Relaxed structures from a DFT study of an O vacancy near the interface of amorphous ZrO2 on amorphous Al2O3

They can include metastable forms and reference structures, such as a clean host or a free molecule. Learned potentials proposed many of the starting structures, and made any amorphous part.

A periodic cell (Al52O157Zr40, charge -1, net moment 1 μB), relaxed in HSE06:
249
Lattice="11 0 0 0 11 0 0 0 23.5601" pbc="T T T"
Al 3.279 7.136 0.093
O 0.714 4.51 0.153
Zr 0.026 6.556 0.176
Zr 4.636 2.229 0.415
Zr 1.107 9.465 0.393
O 9.614 3.086 0.526
O 7.121 7.269 0.481
O 2.296 0.145 0.579
O 3.735 5.41 0.55
Zr 8.132 1.778 0.796
O 10.094 8.275 1.061
Zr 8.042 8.924 1.069
Zr 4.48 9.974 1.057
O 1.666 7.56 1.254
O 4.379 7.753 1.434
O 8.599 10.93 1.375
O 7.42 4.997 1.595
O 0.869 1.953 1.672
O 6.308 9.813 1.758
Zr 5.341 5.757 1.89
O 4.327 1.047 1.978
O 4.995 3.637 1.989
O 10.233 5.849 2.107
Zr 0.014 3.817 2.169
O 0.738 9.827 2.374
O 6.937 1.588 2.501
O 3.306 9.838 2.699
Zr 2.074 0.578 2.762
O 1.604 4.316 3.114
Zr 10.642 8.068 3.068
O 8.488 8.951 3.115
Zr 3.003 7.901 3.272
Zr 8.284 5.345 3.403
O 3.939 6.096 3.369
O 6.653 6.701 3.36
Zr 7.411 10.798 3.458
Zr 5.196 2.329 3.564
O 9.495 3.606 3.563
O 1.259 7.124 3.885
O 9.094 0.724 4.144
O 3.317 1.524 4.122
O 6.958 3.901 4.184
O 9.398 6.956 4.372
O 0.981 0.728 4.456
O 6.06 9.559 4.461
Zr 2.723 4.926 4.63
O 4.444 3.835 4.691
Zr 7.468 7.957 4.857
O 6.551 1.369 4.994
Zr 8.372 2.48 4.984
O 10.884 8.953 4.974
O 3.49 8.36 5.168
Zr 10.396 10.828 5.519
O 7.546 5.969 5.649
O 8.463 9.694 5.637
O 1.851 3.36 5.671
Zr 2.333 1.365 5.968
Zr 5.884 4.699 5.955
O 1.627 5.907 6.103
Zr 10.931 7.148 6.074
Zr 4.805 9.457 6.172
O 10.002 1.909 6.261
O 10.241 5.168 6.283
O 4.146 0.419 6.359
O 4.184 5.848 6.353
O 7.752 3.482 6.645
O 6.533 8.319 6.645
O 1.258 10.844 6.751
O 4.942 3.261 7.201
Zr 0.765 4.114 7.216
O 1.143 8.079 7.437
Zr 8.534 5.253 7.497
Zr 5.721 1.412 7.599
Zr 2.948 6.878 7.574
O 9.424 7.295 7.621
Zr 7.825 9.717 7.575
O 9.914 10.457 7.58
O 7.765 0.823 7.69
O 1.581 2.285 7.919
O 6.464 5.32 7.908
O 5.839 10.328 7.937
O 3.795 8.712 7.956
Zr 9.566 1.605 8.258
O 10.032 3.725 8.402
O 1.576 5.459 8.478
Zr 0.748 9.864 8.46
O 4.133 1.049 9.002
Zr 5.141 4.305 9.017
O 6.238 2.511 9.252
O 4.049 6.104 9.3
O 10.982 0.708 9.526
O 8.603 5.583 9.518
O 8.36 9.234 9.476
Zr 4.342 10.01 9.581
O 3.296 3.593 9.693
O 2.235 10.516 9.667
Zr 2.249 1.766 9.802
Zr 9.464 7.434 9.929
O 0.091 8.674 10.039
O 8.96 2.181 10.102
O 5.737 8.54 10.254
Zr 2.212 5.281 10.405
O 0.879 3.685 10.626
Zr 9.599 4.069 10.611
O 2.258 7.285 10.569
O 5.857 0 10.701
Zr 5.538 1.929 11.067
O 5.559 4.104 11.063
O 10.558 6.029 11.102
Zr 4.344 7.245 11.184
Zr 7.256 9.598 11.191
O 3.587 9.178 11.411
Zr 10.176 0.863 11.463
O 3.647 1.628 11.488
O 8.442 7.845 11.601
Zr 1.508 8.889 11.692
O 1.265 1.431 11.765
O 8.234 0.33 11.93
O 8.224 4.457 12.108
O 10.168 2.754 12.236
O 6.147 6.568 12.238
Al 6.513 4.849 12.276
O 10.927 10.143 12.3
Al 0.873 3.195 12.36
Al 2.693 1.22 12.942
O 6.427 2.102 12.892
Al 10.721 6.277 12.87
Al 7.526 7.351 13.127
O 0.892 7.575 13.065
O 0.631 4.787 13.225
O 6.966 9.109 13.176
Al 8.091 1.347 13.485
O 2.08 10.474 13.451
O 2.182 2.902 13.556
O 9.054 6.3 13.694
O 4.21 0.655 13.848
Al 2.933 6.523 13.77
O 9.807 0.775 13.854
O 6.62 4.617 14.039
Al 8.399 4.563 14.125
Al 0.289 10.69 14.066
O 3.528 8.222 14.259
Al 5.605 1.544 14.38
O 8.629 2.834 14.433
Al 3.553 10.033 14.477
O 7.011 0.482 14.695
O 4.449 5.895 14.728
Al 1.504 4.102 14.834
Al 6.856 9.708 14.842
O 6.774 7.355 14.935
O 0.83 1.2 15.102
Al 10.199 2.132 15.087
O 1.996 5.821 15.231
Al 4.917 7.584 15.247
Al 5.444 4.621 15.329
O 10.783 9.666 15.416
O 10.808 3.837 15.5
O 5.197 9.534 15.484
O 5.233 2.825 15.566
O 8.216 9.199 15.851
O 8.412 5.208 15.985
O 3.057 10.817 15.992
Al 8.191 7.328 16.099
Al 2.163 1.345 16.239
O 2.362 3.191 16.176
O 9.964 7.09 16.389
O 9.603 1.232 16.497
Al 9.324 10.428 16.55
Al 10.219 5.188 16.612
Al 0.046 8.463 16.681
O 4.338 7.388 16.904
Al 2.237 6.243 16.97
O 5.852 4.878 17.086
Al 4.356 10.321 17.195
Al 5.492 2.429 17.339
O 1.614 7.916 17.337
O 5.278 0.762 17.486
Al 7.638 4.661 17.526
O 0.696 5.504 17.535
O 7.238 2.854 17.558
O 7.357 7.162 17.696
Al 8.495 1.658 17.761
O 10.35 9.704 17.825
O 8.025 10.979 17.834
O 2.445 1.55 17.949
Al 2.506 3.391 17.965
Al 5.625 7.645 18.041
O 9.567 4.373 18.12
O 3.169 5.183 18.062
O 5.548 9.368 18.233
O 2.974 10.068 18.406
O 4.375 3.177 18.593
Al 4.872 4.991 18.634
Al 2.132 8.648 18.875
Al 6.908 10.229 18.924
O 1.142 3.551 19.148
Al 0.125 5.056 19.223
O 9.124 2.055 19.328
O 7.608 5.116 19.265
O 5.298 6.581 19.378
Al 10.684 10.372 19.431
Al 2.662 0.504 19.451
Al 8.012 6.944 19.469
O 9.744 6.827 19.672
O 7.67 8.829 19.715
O 0.839 0.631 19.759
Al 8.799 3.831 19.782
O 0.673 8.976 19.84
O 1.124 6.231 20.172
O 3.034 7.919 20.177
O 6.687 0.414 20.292
Al 0.975 2.31 20.398
O 2.726 1.997 20.476
O 5.322 4.43 20.456
Al 3.953 3.212 20.579
Al 0.012 7.541 20.611
O 9.436 10.78 20.576
Al 8.247 1.274 20.713
O 10.236 4.225 20.753
O 3.726 10.63 20.767
O 7.8 3.031 21.038
Al 2.687 6.309 21.018
Al 5.703 6.075 21.183
O 7.255 6.946 21.18
Al 5.252 0.273 21.446
O 2.967 4.525 21.351
Al 7.234 8.68 21.42
Al 3.946 8.876 21.393
O 5.037 2.218 21.599
O 5.647 9.355 21.687
Al 6.354 3.458 21.84
O 4.308 6.948 21.943
O 0.437 2.411 22.11
O 0.049 8.048 22.312
Al 9.505 10.626 22.329
O 8.457 1.02 22.477
Al 10.329 3.85 22.568
O 6.369 5.065 22.596
O 8.381 9.297 22.601
O 1.938 6.345 22.667
O 9.402 5.495 22.958
Al 2.479 4.545 23.12
O 3.111 8.927 23.057
O 0.046 10.942 23.07
O 5.075 0.333 23.225
O 2.762 2.774 23.442
Al 1.259 1.537 23.502
O 6.568 2.687 23.488
Al 7.731 5.71 23.522

A periodic cell (Al52O157Zr40, charge -2), relaxed in HSE06:
249
Lattice="11 0 0 0 11 0 0 0 23.5601" pbc="T T T"
Al 3.287 7.122 0.098
O 0.728 4.493 0.151
Zr 0.045 6.541 0.178
Zr 4.643 2.203 0.404
O 7.171 7.276 0.436
Zr 1.114 9.444 0.418
O 9.623 3.073 0.52
O 3.743 5.39 0.541
O 2.304 0.121 0.59
Zr 8.142 1.765 0.801
O 10.134 8.257 1.081
Zr 8.08 8.912 1.067
Zr 4.493 9.952 1.063
O 1.699 7.54 1.237
O 8.635 10.914 1.322
O 4.4 7.729 1.436
O 7.422 4.991 1.593
O 0.875 1.934 1.664
O 6.33 9.803 1.738
Zr 5.33 5.718 1.902
O 4.337 1.021 1.972
O 4.992 3.603 1.97
O 10.263 5.841 2.114
Zr 0.02 3.798 2.172
O 0.757 9.797 2.397
O 6.944 1.557 2.494
O 3.326 9.816 2.711
Zr 2.068 0.553 2.77
O 1.602 4.287 3.12
Zr 10.673 7.992 3.106
O 8.482 8.934 3.109
O 6.647 6.696 3.333
Zr 3.049 7.875 3.298
Zr 8.269 5.324 3.423
O 3.951 6.06 3.373
O 9.479 3.581 3.541
Zr 7.406 10.759 3.465
Zr 5.184 2.299 3.553
O 1.327 7.062 3.861
O 9.1 0.699 4.081
O 3.307 1.492 4.12
O 6.925 3.864 4.143
O 0.96 0.748 4.445
O 9.373 6.938 4.365
O 6.026 9.529 4.436
O 4.397 3.791 4.661
Zr 2.673 4.923 4.674
Zr 7.445 7.933 4.848
O 6.549 1.321 4.982
Zr 8.367 2.433 4.95
O 10.88 8.893 4.993
O 3.488 8.329 5.225
Zr 10.39 10.805 5.493
O 7.509 5.926 5.601
O 8.426 9.712 5.596
O 1.811 3.401 5.705
Zr 5.86 4.634 5.912
Zr 2.308 1.415 5.974
O 9.913 1.816 6.226
O 10.147 5.173 6.229
O 4.178 5.825 6.237
O 1.568 5.922 6.201
Zr 10.838 7.144 6.213
Zr 4.811 9.505 6.178
O 4.136 0.453 6.378
O 7.654 3.429 6.605
O 6.514 8.312 6.629
O 1.253 10.875 6.73
O 4.891 3.236 7.179
Zr 0.711 4.236 7.309
Zr 3.035 6.939 7.415
O 1.169 8.119 7.444
Zr 8.479 5.184 7.481
O 9.932 10.393 7.544
Zr 5.765 1.437 7.594
O 9.273 7.37 7.57
Zr 7.849 9.666 7.57
O 7.782 0.781 7.748
O 1.49 2.3 7.93
O 6.394 5.304 7.855
O 5.855 10.337 7.92
O 3.828 8.774 7.97
Zr 9.581 1.558 8.263
O 9.871 3.632 8.317
Zr 0.782 9.877 8.45
O 0.261 5.759 8.737
O 4.205 1.104 9.022
Zr 5.052 4.309 8.989
O 6.265 2.584 9.232
O 4.047 6.168 9.325
O 10.97 0.656 9.536
O 8.515 5.561 9.497
O 8.398 9.199 9.459
O 3.196 3.65 9.606
Zr 4.362 10.055 9.565
O 2.282 10.583 9.611
Zr 2.249 1.811 9.772
Zr 1.9 5.392 9.882
Zr 9.551 7.341 9.861
O 0.139 8.671 10.045
O 8.983 2.149 10.126
O 5.734 8.544 10.29
O 0.824 3.713 10.535
Zr 9.581 4.093 10.551
O 2.24 7.191 10.669
O 5.903 10.996 10.691
Zr 5.57 1.929 11.03
O 5.467 4.121 11.054
Zr 4.333 7.277 11.106
O 10.448 6 11.196
Zr 7.335 9.591 11.169
O 3.548 9.15 11.369
Zr 10.195 0.929 11.464
O 3.681 1.661 11.468
O 8.468 7.826 11.553
O 1.293 1.495 11.722
Zr 1.455 8.882 11.714
O 8.261 0.324 11.936
O 8.179 4.433 12.083
O 10.205 2.823 12.231
Al 6.475 4.854 12.238
O 6.144 6.578 12.197
Al 0.914 3.295 12.301
O 10.939 10.186 12.295
Al 2.708 1.261 12.912
O 6.44 2.099 12.874
Al 10.707 6.283 12.911
Al 7.542 7.345 13.069
O 0.814 7.631 13.083
O 7.014 9.105 13.156
O 0.655 4.823 13.257
O 2.093 10.501 13.432
Al 8.098 1.345 13.476
O 2.197 2.935 13.532
O 9.028 6.292 13.704
O 4.214 0.675 13.839
O 9.826 0.806 13.843
Al 3.024 6.523 13.785
O 6.6 4.621 14.011
Al 8.376 4.552 14.062
Al 0.304 10.715 14.057
O 3.544 8.246 14.278
Al 5.621 1.547 14.362
O 8.626 2.84 14.428
Al 3.559 10.056 14.466
O 7.023 0.475 14.681
Al 1.515 4.117 14.817
O 4.482 5.917 14.775
Al 6.884 9.692 14.824
O 6.779 7.384 14.927
O 0.845 1.216 15.096
Al 10.211 2.151 15.072
O 2.029 5.83 15.232
Al 5.466 4.621 15.332
Al 4.941 7.617 15.266
O 10.802 9.685 15.41
O 10.824 3.84 15.504
O 5.223 9.556 15.484
O 5.256 2.825 15.561
O 8.241 9.2 15.847
O 8.409 5.215 15.981
O 3.073 10.825 15.989
Al 8.205 7.315 16.075
Al 2.181 1.354 16.228
O 2.38 3.199 16.166
O 9.982 7.089 16.368
O 9.614 1.239 16.483
Al 9.343 10.434 16.542
Al 10.223 5.186 16.599
Al 0.06 8.467 16.665
O 4.36 7.424 16.921
Al 2.238 6.241 16.967
O 5.864 4.873 17.091
Al 4.382 10.318 17.184
Al 5.506 2.431 17.334
O 1.622 7.916 17.334
O 5.283 0.769 17.491
Al 7.652 4.659 17.522
O 0.7 5.502 17.53
O 7.252 2.852 17.56
O 7.379 7.165 17.69
Al 8.515 1.661 17.754
O 10.366 9.703 17.819
O 8.047 10.982 17.834
O 2.453 1.552 17.941
Al 2.516 3.393 17.956
Al 5.653 7.654 18.049
O 9.577 4.366 18.112
O 3.179 5.19 18.06
O 5.577 9.377 18.24
O 2.993 10.063 18.396
O 4.382 3.179 18.587
Al 4.881 4.994 18.631
Al 2.15 8.644 18.869
Al 6.942 10.224 18.93
O 1.153 3.55 19.144
Al 0.134 5.056 19.218
O 9.146 2.053 19.323
O 7.625 5.115 19.26
Al 2.68 0.499 19.438
O 5.316 6.58 19.376
Al 10.7 10.365 19.429
Al 8.037 6.939 19.46
O 0.857 0.623 19.749
O 9.769 6.812 19.663
O 7.705 8.824 19.716
Al 8.812 3.828 19.776
O 0.688 8.968 19.837
O 1.144 6.223 20.166
O 3.048 7.913 20.174
O 6.709 0.409 20.291
Al 0.991 2.302 20.39
O 5.335 4.424 20.449
O 2.741 1.989 20.465
Al 3.969 3.203 20.569
Al 0.032 7.531 20.61
O 9.458 10.782 20.577
Al 8.268 1.272 20.707
O 10.248 4.22 20.75
O 3.74 10.62 20.761
O 7.807 3.025 21.022
Al 2.706 6.298 21.015
Al 5.724 6.066 21.178
O 7.276 6.935 21.164
O 2.981 4.51 21.343
Al 5.269 0.258 21.438
Al 7.26 8.666 21.424
Al 3.963 8.865 21.393
O 5.051 2.206 21.588
O 5.668 9.342 21.667
Al 6.367 3.446 21.838
O 4.324 6.933 21.936
O 0.449 2.398 22.102
O 0.058 8.027 22.312
Al 9.519 10.633 22.337
O 8.476 1.03 22.468
Al 10.343 3.837 22.567
O 6.391 5.054 22.586
O 8.411 9.292 22.589
O 1.952 6.327 22.658
O 9.419 5.478 22.961
Al 2.489 4.525 23.112
O 3.134 8.913 23.057
O 0.071 10.929 23.065
O 5.079 0.309 23.215
O 2.771 2.751 23.43
Al 1.264 1.512 23.499
O 6.575 2.669 23.48
Al 7.747 5.697 23.526

A periodic cell (Al52O157Zr40, charge -2), relaxed in HSE06:
249
Lattice="11 0 0 0 11 0 0 0 23.5601" pbc="T T T"
O 0.721 4.511 0.146
Al 3.287 7.136 0.08
Zr 0.035 6.558 0.173
Zr 4.641 2.232 0.411
Zr 1.111 9.467 0.389
O 9.617 3.089 0.52
O 3.742 5.407 0.535
O 7.136 7.266 0.478
O 2.298 0.148 0.565
Zr 8.135 1.779 0.792
Zr 4.487 9.973 1.043
O 10.102 8.274 1.056
Zr 8.05 8.925 1.063
O 1.683 7.561 1.231
O 8.615 10.93 1.349
O 4.392 7.749 1.417
O 7.424 4.99 1.597
O 0.874 1.956 1.666
O 6.315 9.815 1.743
Zr 5.343 5.754 1.887
O 4.33 1.044 1.967
O 4.997 3.632 1.982
O 10.247 5.852 2.098
Zr 0.019 3.824 2.172
O 0.737 9.826 2.364
O 6.935 1.58 2.481
O 3.302 9.835 2.667
Zr 2.073 0.576 2.756
O 1.603 4.316 3.117
Zr 10.638 8.062 3.07
O 8.489 8.95 3.107
Zr 3.004 7.895 3.249
O 6.648 6.697 3.35
Zr 8.273 5.335 3.419
O 3.938 6.085 3.353
Zr 7.409 10.795 3.459
Zr 5.197 2.321 3.56
O 9.497 3.603 3.562
O 1.26 7.127 3.854
O 9.098 0.716 4.135
O 3.315 1.517 4.111
O 6.956 3.888 4.181
O 0.98 0.717 4.45
O 9.391 6.948 4.364
O 6.063 9.552 4.448
Zr 2.734 4.924 4.643
O 4.449 3.821 4.686
Zr 7.462 7.954 4.853
O 6.56 1.351 4.965
Zr 8.376 2.471 4.985
O 10.878 8.941 4.972
O 3.493 8.379 5.117
Zr 10.394 10.818 5.523
O 7.54 5.957 5.633
O 8.458 9.687 5.631
O 1.867 3.35 5.669
Zr 2.33 1.351 5.969
Zr 5.874 4.694 5.962
O 1.615 5.904 6.081
Zr 10.92 7.137 6.085
Zr 4.792 9.445 6.17
O 4.143 0.411 6.335
O 9.998 1.895 6.26
O 10.228 5.152 6.275
O 4.17 5.838 6.326
O 7.754 3.469 6.641
O 6.527 8.305 6.634
O 1.249 10.833 6.747
O 4.944 3.258 7.204
Zr 0.752 4.098 7.208
O 1.126 8.07 7.437
Zr 8.532 5.237 7.505
Zr 5.703 1.402 7.615
Zr 2.93 6.847 7.611
O 9.411 7.277 7.614
Zr 7.816 9.709 7.574
O 9.903 10.445 7.574
O 7.755 0.815 7.691
O 1.564 2.264 7.913
O 6.468 5.31 7.904
O 3.775 8.71 7.924
O 5.834 10.318 7.914
Zr 9.554 1.595 8.268
O 10.024 3.707 8.398
O 1.531 5.449 8.447
Zr 0.737 9.847 8.469
O 4.101 1.022 8.967
Zr 5.135 4.31 9.037
O 6.225 2.493 9.253
O 4.052 6.092 9.252
O 10.961 0.683 9.528
O 8.617 5.561 9.525
O 8.351 9.22 9.469
Zr 4.343 9.978 9.574
O 3.289 3.586 9.668
O 2.219 10.486 9.682
Zr 2.264 1.763 9.793
Zr 9.459 7.426 9.942
O 0.068 8.668 10.031
O 8.95 2.179 10.105
O 5.732 8.54 10.226
Zr 2.22 5.298 10.39
O 2.257 7.329 10.481
O 0.861 3.685 10.637
Zr 9.619 4.049 10.621
O 5.873 0.008 10.655
Zr 5.575 1.92 11.086
O 5.595 4.086 11.062
O 10.554 6.046 11.127
Zr 4.284 7.201 11.247
Zr 7.217 9.565 11.174
O 3.618 9.222 11.408
Zr 10.189 0.813 11.472
O 3.675 1.644 11.479
O 8.43 7.838 11.608
O 1.289 1.42 11.747
Zr 1.59 8.872 11.656
O 8.245 0.306 11.935
O 8.242 4.453 12.136
O 10.172 2.708 12.242
Al 6.523 4.842 12.29
O 6.143 6.551 12.266
O 10.962 10.114 12.323
Al 0.874 3.177 12.357
Al 2.717 1.22 12.929
O 6.462 2.096 12.906
Al 10.715 6.272 12.891
Al 7.51 7.349 13.134
O 0.956 7.51 13.134
O 0.607 4.764 13.235
O 6.941 9.103 13.175
Al 8.115 1.325 13.49
O 2.101 10.506 13.477
O 2.18 2.89 13.559
O 9.046 6.31 13.718
Al 2.712 6.666 13.701
O 4.246 0.655 13.827
O 9.82 0.752 13.873
O 6.618 4.596 14.055
Al 8.399 4.551 14.129
Al 0.313 10.681 14.073
O 3.479 8.255 14.321
Al 5.631 1.537 14.385
O 8.643 2.821 14.443
Al 3.566 10.057 14.491
O 7.026 0.464 14.707
O 4.41 5.878 14.731
Al 1.509 4.12 14.824
Al 6.847 9.684 14.847
O 6.754 7.362 14.945
O 0.832 1.202 15.125
Al 10.212 2.127 15.094
O 1.951 5.85 15.23
Al 4.867 7.54 15.237
Al 5.413 4.615 15.321
O 10.796 9.66 15.425
O 10.819 3.831 15.516
O 5.192 9.541 15.506
O 5.236 2.803 15.581
O 8.224 9.188 15.845
O 8.418 5.204 15.989
O 3.097 10.876 15.997
Al 8.191 7.316 16.088
Al 2.174 1.376 16.236
O 2.376 3.217 16.173
O 9.962 7.084 16.401
O 9.613 1.227 16.504
Al 9.329 10.424 16.541
Al 10.234 5.188 16.615
Al 0.045 8.456 16.688
O 4.31 7.37 16.913
Al 2.258 6.257 16.959
O 5.848 4.867 17.087
Al 4.372 10.331 17.193
O 1.612 7.921 17.343
Al 5.501 2.425 17.354
Al 7.634 4.664 17.522
O 0.711 5.508 17.541
O 5.305 0.756 17.56
O 7.247 2.855 17.566
O 7.351 7.156 17.688
Al 8.502 1.655 17.759
O 10.344 9.699 17.828
O 8.025 10.978 17.826
O 2.449 1.571 17.949
Al 2.504 3.411 17.963
Al 5.617 7.635 18.025
O 9.582 4.378 18.128
O 3.171 5.187 18.071
O 5.539 9.354 18.232
O 2.972 10.077 18.393
O 4.377 3.179 18.602
Al 4.875 4.991 18.633
Al 2.136 8.656 18.87
Al 6.89 10.243 18.906
O 1.146 3.556 19.155
Al 0.131 5.059 19.22
O 9.135 2.054 19.326
O 7.613 5.121 19.261
Al 2.667 0.512 19.439
O 5.301 6.58 19.373
Al 10.686 10.374 19.427
Al 8.012 6.956 19.457
O 0.842 0.634 19.749
O 9.742 6.845 19.671
O 7.667 8.844 19.698
Al 8.805 3.834 19.776
O 0.681 8.983 19.842
O 1.123 6.236 20.172
O 3.039 7.922 20.168
O 6.693 0.415 20.29
Al 0.98 2.308 20.395
O 2.729 1.995 20.48
O 5.328 4.433 20.457
Al 3.957 3.211 20.571
Al 0.014 7.549 20.609
O 9.443 10.783 20.577
Al 8.252 1.275 20.706
O 10.236 4.231 20.754
O 3.733 10.632 20.754
O 7.8 3.031 21.024
Al 2.692 6.31 21.006
Al 5.713 6.079 21.177
O 7.257 6.959 21.165
O 2.97 4.525 21.338
Al 5.256 0.278 21.438
Al 7.239 8.693 21.403
Al 3.952 8.879 21.383
O 5.043 2.22 21.59
O 5.651 9.359 21.682
Al 6.358 3.462 21.833
O 4.314 6.949 21.932
O 0.439 2.413 22.105
O 0.056 8.052 22.31
Al 9.505 10.632 22.332
O 8.46 1.028 22.469
Al 10.334 3.854 22.566
O 6.385 5.07 22.588
O 8.383 9.299 22.59
O 1.945 6.344 22.654
O 9.409 5.497 22.956
O 3.12 8.93 23.044
Al 2.484 4.545 23.109
O 0.05 10.944 23.064
O 5.08 0.338 23.214
O 2.767 2.776 23.433
Al 1.262 1.54 23.498
O 6.572 2.691 23.478
Al 7.741 5.705 23.531
